Relaxed structures: Cmcm VB(010) on Aem2 Ta3S2(010)

10 cells of VB(010) on 2 of Ta3S2(010), with [001] along [001]; the film is strained by −1.3% and −4.9% in the plane and +0.9% along its normal. The learned potential PET-MAD placed the film on the substrate, for up to three pairs of terminations. DFT then relaxed up to 6 Å on each side of the interface, with the rest of the substrate held and the rest of the film rigid, and the same atoms of each slab alone.

The interface (60 B, 32 S, 48 Ta and 60 V atoms), relaxed in r2SCAN+rVV10:
200
Lattice="5.6194 0 0 0 14.9526 0 0 0 40.96" pbc="T T F"
S 3.409 1.159 6.603
S 0.596 6.31 6.601
S 3.409 8.636 6.603
S 0.596 13.786 6.601
Ta 1.389 0.734 7.914
S 0.696 3.051 7.888
S 3.504 4.421 7.886
Ta 4.198 6.739 7.915
Ta 1.389 8.211 7.914
S 0.696 10.528 7.888
S 3.504 11.898 7.886
Ta 4.198 14.215 7.915
Ta 4.195 2.107 8.821
Ta 1.388 5.37 8.821
Ta 4.195 9.583 8.821
Ta 1.388 12.846 8.821
Ta 1.304 2.588 10.244
Ta 4.111 4.886 10.244
Ta 1.304 10.064 10.244
Ta 4.111 12.363 10.244
Ta 2.759 0.037 10.294
Ta 5.569 7.438 10.292
Ta 2.759 7.513 10.294
Ta 5.569 14.914 10.292
Ta 4.247 2.099 11.69
Ta 1.437 5.378 11.69
Ta 4.247 9.575 11.69
Ta 1.437 12.854 11.69
S 0.707 3.11 12.561
S 3.517 4.367 12.561
S 0.707 10.586 12.561
S 3.517 11.843 12.561
Ta 1.398 0.782 12.703
Ta 4.208 6.694 12.703
Ta 1.398 8.258 12.703
Ta 4.208 14.171 12.703
S 3.506 1.29 13.864
S 0.696 6.187 13.864
S 3.506 8.766 13.864
S 0.696 13.663 13.864
S 0.696 1.29 15.258
S 3.506 6.187 15.258
S 0.696 8.766 15.258
S 3.506 13.663 15.258
Ta 4.208 0.782 16.419
Ta 1.398 6.694 16.419
Ta 4.208 8.258 16.419
Ta 1.398 14.171 16.419
S 3.517 3.11 16.561
S 0.707 4.367 16.561
S 3.517 10.586 16.561
S 0.707 11.843 16.561
Ta 1.437 2.099 17.433
Ta 4.247 5.378 17.433
Ta 1.437 9.575 17.433
Ta 4.247 12.854 17.433
Ta 5.595 0.039 18.833
Ta 2.785 14.914 18.833
Ta 4.133 2.607 18.853
Ta 1.265 4.895 18.931
Ta 2.803 7.429 18.877
Ta 5.613 7.523 18.877
Ta 4.074 10.058 18.931
Ta 1.323 12.347 18.853
Ta 1.438 2.205 20.219
Ta 4.248 12.747 20.22
Ta 4.271 5.332 20.301
Ta 1.461 9.62 20.301
S 3.543 3.083 21.186
S 0.734 11.869 21.186
Ta 4.197 0.755 21.269
Ta 1.473 6.75 21.311
Ta 4.282 8.2 21.312
Ta 1.388 14.197 21.269
S 0.738 4.41 21.499
S 3.549 10.541 21.5
S 0.687 1.325 22.291
S 3.498 13.628 22.291
S 3.593 6.083 22.613
S 0.784 8.866 22.613
V 2.124 1.478 24.034
V 2.082 4.569 23.962
V 4.893 4.558 23.987
V 2.131 7.49 23.998
V 4.941 7.459 23.998
V 2.083 10.39 23.988
V 4.892 10.379 23.962
V 4.934 13.47 24.035
V 4.877 1.502 24.088
V 2.067 13.445 24.088
B 0.688 3.039 24.73
B 3.494 3.034 24.703
B 0.698 5.994 24.746
B 3.508 8.954 24.747
B 0.685 11.914 24.703
B 3.498 11.909 24.73
B 3.499 0.011 24.799
B 0.689 14.937 24.799
B 3.502 5.985 24.876
B 0.693 8.963 24.877
B 2.095 3.018 25.695
B 4.896 3.026 25.705
B 2.081 5.989 25.739
B 4.924 5.985 25.745
B 2.115 8.963 25.746
B 4.891 8.958 25.739
B 2.087 11.922 25.705
B 4.905 11.93 25.695
B 4.903 14.95 25.758
B 2.093 14.95 25.758
V 0.687 1.517 26.419
V 3.495 1.52 26.436
V 0.692 4.492 26.417
V 3.495 4.486 26.438
V 0.691 7.474 26.447
V 3.501 7.473 26.447
V 0.685 10.462 26.438
V 3.501 10.456 26.418
V 0.685 13.428 26.436
V 3.497 13.431 26.419
V 4.901 -0.001 28.086
V 2.09 2.992 28.081
V 4.902 2.991 28.078
V 2.092 5.977 28.09
V 4.903 5.978 28.089
V 2.093 8.97 28.089
V 4.902 8.971 28.09
V 2.092 11.957 28.078
V 4.9 11.956 28.081
V 2.091 14.949 28.086
B 0.687 1.493 28.771
B 3.497 1.493 28.771
B 0.687 4.483 28.771
B 3.497 4.483 28.771
B 0.687 7.474 28.771
B 3.497 7.474 28.771
B 0.687 10.464 28.771
B 3.497 10.464 28.771
B 0.687 13.455 28.771
B 3.497 13.455 28.771
B 2.092 1.493 29.777
B 4.901 1.493 29.777
B 2.092 4.483 29.777
B 4.901 4.483 29.777
B 2.092 7.474 29.777
B 4.901 7.474 29.777
B 2.092 10.464 29.777
B 4.901 10.464 29.777
B 2.092 13.455 29.777
B 4.901 13.455 29.777
V 0.687 2.989 30.463
V 3.497 2.989 30.463
V 0.687 5.979 30.463
V 3.497 5.979 30.463
V 0.687 8.97 30.463
V 3.497 8.97 30.463
V 0.687 11.96 30.463
V 3.497 11.96 30.463
V 0.687 14.951 30.463
V 3.497 14.951 30.463
V 2.092 1.494 32.096
V 4.902 1.494 32.096
V 2.092 4.484 32.096
V 4.902 4.484 32.096
V 2.092 7.475 32.096
V 4.902 7.475 32.096
V 2.092 10.465 32.096
V 4.902 10.465 32.096
V 2.092 13.456 32.096
V 4.902 13.456 32.096
B 0.686 2.988 32.804
B 3.495 2.988 32.804
B 0.686 5.979 32.804
B 3.495 5.979 32.804
B 0.686 8.969 32.804
B 3.495 8.969 32.804
B 0.686 11.96 32.804
B 3.495 11.96 32.804
B 0.686 14.95 32.804
B 3.495 14.95 32.804
B 2.091 2.986 33.802
B 4.901 2.986 33.802
B 2.091 5.976 33.802
B 4.901 5.976 33.802
B 2.091 8.967 33.802
B 4.901 8.967 33.802
B 2.091 11.957 33.802
B 4.901 11.957 33.802
B 2.091 14.948 33.802
B 4.901 14.948 33.802
V 0.686 1.494 34.431
V 3.495 1.494 34.431
V 0.686 4.484 34.431
V 3.495 4.484 34.431
V 0.686 7.475 34.431
V 3.495 7.475 34.431
V 0.686 10.465 34.431
V 3.495 10.465 34.431
V 0.686 13.456 34.431
V 3.495 13.456 34.431

The strained slab of Cmcm VB(010) alone (60 B and 60 V atoms), relaxed in r2SCAN+rVV10:
120
Lattice="5.6194 0 0 0 14.9526 0 0 0 24" pbc="T T F"
V 2.066 1.493 6.804
V 4.875 1.492 6.804
V 2.066 4.482 6.804
V 4.876 4.483 6.804
V 2.066 7.474 6.804
V 4.876 7.474 6.804
V 2.066 10.464 6.804
V 4.876 10.464 6.804
V 2.066 13.454 6.804
V 4.875 13.455 6.804
B 0.661 2.987 7.456
B 3.471 2.988 7.456
B 0.661 5.978 7.456
B 3.471 5.978 7.455
B 0.661 8.969 7.457
B 3.471 8.969 7.456
B 0.661 11.959 7.456
B 3.471 11.959 7.456
B 0.661 14.95 7.456
B 3.471 14.95 7.456
B 2.066 2.988 8.45
B 4.876 2.988 8.45
B 2.066 5.978 8.449
B 4.876 5.978 8.45
B 2.066 8.969 8.45
B 2.066 11.959 8.45
B 4.876 11.959 8.45
B 2.066 14.95 8.45
B 4.876 14.95 8.45
B 4.876 8.969 8.45
V 0.661 1.492 9.157
V 3.471 1.492 9.157
V 0.661 4.483 9.157
V 3.471 4.483 9.157
V 0.661 7.473 9.157
V 3.471 7.473 9.157
V 0.661 10.464 9.157
V 3.471 10.464 9.157
V 0.661 13.454 9.157
V 3.471 13.454 9.157
V 2.066 2.988 10.814
V 4.876 2.988 10.814
V 2.066 5.978 10.814
V 4.876 5.978 10.814
V 2.066 8.969 10.814
V 4.876 8.969 10.814
V 2.066 11.959 10.814
V 4.876 11.959 10.814
V 2.066 14.95 10.814
V 4.876 14.95 10.814
B 0.661 1.492 11.498
B 3.471 1.492 11.498
B 0.661 4.483 11.498
B 3.471 4.483 11.498
B 0.661 7.473 11.498
B 3.471 7.473 11.498
B 0.661 10.464 11.498
B 3.471 10.464 11.498
B 0.661 13.454 11.498
B 3.471 13.454 11.498
B 2.066 1.492 12.504
B 4.875 1.492 12.504
B 2.066 4.483 12.504
B 4.875 4.483 12.504
B 2.066 7.473 12.504
B 4.875 7.473 12.504
B 2.066 10.464 12.504
B 4.875 10.464 12.504
B 2.066 13.454 12.504
B 4.875 13.454 12.504
V 0.661 2.988 13.189
V 3.471 2.988 13.189
V 0.661 5.979 13.189
V 3.471 5.979 13.189
V 0.661 8.969 13.189
V 3.471 8.969 13.189
V 0.661 11.96 13.189
V 3.471 11.96 13.189
V 0.661 14.95 13.189
V 3.471 14.95 13.189
V 2.067 1.493 14.822
V 4.876 1.493 14.822
V 2.067 4.484 14.822
V 4.876 4.484 14.822
V 2.067 7.474 14.822
V 4.876 7.474 14.822
V 2.067 10.465 14.822
V 4.876 10.465 14.822
V 2.067 13.455 14.822
V 4.876 13.455 14.822
B 0.66 2.988 15.531
B 3.469 2.988 15.531
B 0.66 5.978 15.531
B 3.469 5.978 15.531
B 0.66 8.969 15.531
B 3.469 8.969 15.531
B 0.66 11.959 15.531
B 3.469 11.959 15.531
B 0.66 14.95 15.531
B 3.469 14.95 15.531
B 2.066 2.985 16.529
B 4.875 2.985 16.529
B 2.066 5.976 16.529
B 4.875 5.976 16.529
B 2.066 8.966 16.529
B 4.875 8.966 16.529
B 2.066 11.957 16.529
B 4.875 11.957 16.529
B 2.066 14.947 16.529
B 4.875 14.947 16.529
V 0.66 1.493 17.158
V 3.469 1.493 17.158
V 0.66 4.484 17.158
V 3.469 4.484 17.158
V 0.66 7.474 17.158
V 3.469 7.474 17.158
V 0.66 10.465 17.158
V 3.469 10.465 17.158
V 0.66 13.455 17.158
V 3.469 13.455 17.158
